Relaxed crystal structures

PbHgF4 (I41/amd), relaxed in r2SCAN+rVV10:
{"group": "I4_1/amd", "origin": 2, "cell": {"a": 5.717, "c": 11.308}, "sites": [["Pb", "4a", 0, 0.75, 0.125], ["Hg", "4b", 0, 0.25, 0.375], ["F", "16f", 0.2645, 0, 0]]}

PbHg2F6 (I4/mmm), relaxed in r2SCAN+rVV10:
{"group": "I4/mmm", "cell": {"a": 3.969, "c": 17.04}, "sites": [["Pb", "2a", 0, 0, 0], ["Hg", "4e", 0, 0, 0.3294], ["F", "8g", 0, 0.5, 0.0899], ["F", "4d", 0, 0.5, 0.25]]}

PbHgF4 (P4/mmm), relaxed in r2SCAN+rVV10:
{"group": "P4/mmm", "cell": {"a": 4.007, "c": 5.753}, "sites": [["Pb", "1a", 0, 0, 0], ["Hg", "1d", 0.5, 0.5, 0.5], ["F", "4i", 0, 0.5, 0.2638]]}

PbBiF5 (P4/nmm), relaxed in r2SCAN+rVV10:
{"group": "P4/nmm", "origin": 2, "cell": {"a": 4.131, "c": 11.811}, "sites": [["Pb", "2c", 0.25, 0.25, 0.117], ["Bi", "2c", 0.25, 0.25, 0.6374], ["F", "2a", 0.75, 0.25, 0], ["F", "2b", 0.75, 0.25, 0.5], ["F", "4f", 0.75, 0.25, 0.2846], ["F", "2c", 0.25, 0.25, 0.834]]}

PbHgF3 (I4/mmm), relaxed in r2SCAN+rVV10:
{"group": "I4/mmm", "cell": {"a": 3.735, "c": 23.75}, "sites": [["Hg", "4e", 0, 0, 0.0535], ["Pb", "4e", 0, 0, 0.3177], ["F", "4e", 0, 0, 0.1483], ["F", "4e", 0, 0, 0.4195], ["F", "4d", 0, 0.5, 0.25]]}

PbF2 (P4/nmm), relaxed in r2SCAN+rVV10:
{"group": "P4/nmm", "origin": 2, "cell": {"a": 3.756, "c": 6.507}, "sites": [["Pb", "2c", 0.25, 0.25, 0.2439], ["F", "2c", 0.25, 0.25, 0.6509], ["F", "2a", 0.75, 0.25, 0]]}

PbF2 (I-42m), relaxed in r2SCAN+rVV10:
{"group": "I-42m", "cell": {"a": 5.349, "c": 13.018}, "sites": [["Pb", "8i", 0.2411, 0.2411, 0.1281], ["F", "4d", 0, 0.5, 0.25], ["F", "4e", 0, 0, 0.2457], ["F", "8i", 0.2192, 0.2192, 0.9248]]}

Pb2HgF6 (I4/mmm), relaxed in r2SCAN+rVV10:
{"group": "I4/mmm", "cell": {"a": 3.816, "c": 18.46}, "sites": [["Hg", "2a", 0, 0, 0], ["Pb", "4e", 0, 0, 0.3389], ["F", "8g", 0, 0.5, 0.0768], ["F", "4e", 0, 0, 0.1988]]}

TlPbF3 (P4/nmm), relaxed in r2SCAN+rVV10:
{"group": "P4/nmm", "origin": 2, "cell": {"a": 3.744, "c": 12.46}, "sites": [["Pb", "2c", 0.25, 0.25, 0.1281], ["Tl", "2c", 0.25, 0.25, 0.6143], ["F", "2a", 0.75, 0.25, 0], ["F", "2c", 0.25, 0.25, 0.8142], ["F", "2c", 0.25, 0.25, 0.3343]]}

Tl2PbF4 (P4/nmm), relaxed in r2SCAN+rVV10:
{"group": "P4/nmm", "origin": 2, "cell": {"a": 3.722, "c": 18.549}, "sites": [["Pb", "2c", 0.25, 0.25, 0.0865], ["Tl", "2c", 0.25, 0.25, 0.7394], ["Tl", "2c", 0.25, 0.25, 0.4158], ["F", "2a", 0.75, 0.25, 0], ["F", "2c", 0.25, 0.25, 0.874], ["F", "2c", 0.25, 0.25, 0.2252], ["F", "2c", 0.25, 0.25, 0.5462]]}

Tl3PbF5 (P4/nmm), relaxed in r2SCAN+rVV10:
{"group": "P4/nmm", "origin": 2, "cell": {"a": 3.708, "c": 24.651}, "sites": [["Pb", "2c", 0.25, 0.25, 0.0654], ["Tl", "2c", 0.25, 0.25, 0.8032], ["Tl", "2c", 0.25, 0.25, 0.3139], ["Tl", "2c", 0.25, 0.25, 0.5588], ["F", "2a", 0.75, 0.25, 0], ["F", "2c", 0.25, 0.25, 0.9047], ["F", "2c", 0.25, 0.25, 0.1698], ["F", "2c", 0.25, 0.25, 0.6569], ["F", "2c", 0.25, 0.25, 0.412]]}

Tl3PbF5 (P4/nmm), relaxed in r2SCAN+rVV10:
{"group": "P4/nmm", "origin": 2, "cell": {"a": 3.959, "c": 23.496}, "sites": [["Pb", "2c", 0.25, 0.25, 0.0663], ["Tl", "2c", 0.25, 0.25, 0.8039], ["Tl", "2c", 0.25, 0.25, 0.3153], ["Tl", "2c", 0.25, 0.25, 0.5591], ["F", "2a", 0.75, 0.25, 0], ["F", "4f", 0.75, 0.25, 0.1325], ["F", "2c", 0.25, 0.25, 0.6604], ["F", "2c", 0.25, 0.25, 0.4168]]}

Tl3PbF5 (I4), relaxed in r2SCAN+rVV10:
{"group": "I4", "cell": {"a": 6.785, "c": 8.182}, "sites": [["Pb", "2a", 0, 0, 0], ["Tl", "2a", 0, 0, 0.563], ["Tl", "4b", 0, 0.5, 0.2748], ["F", "2a", 0, 0, 0.2686], ["F", "8c", 0.2986, 0.173, 0.04]]}
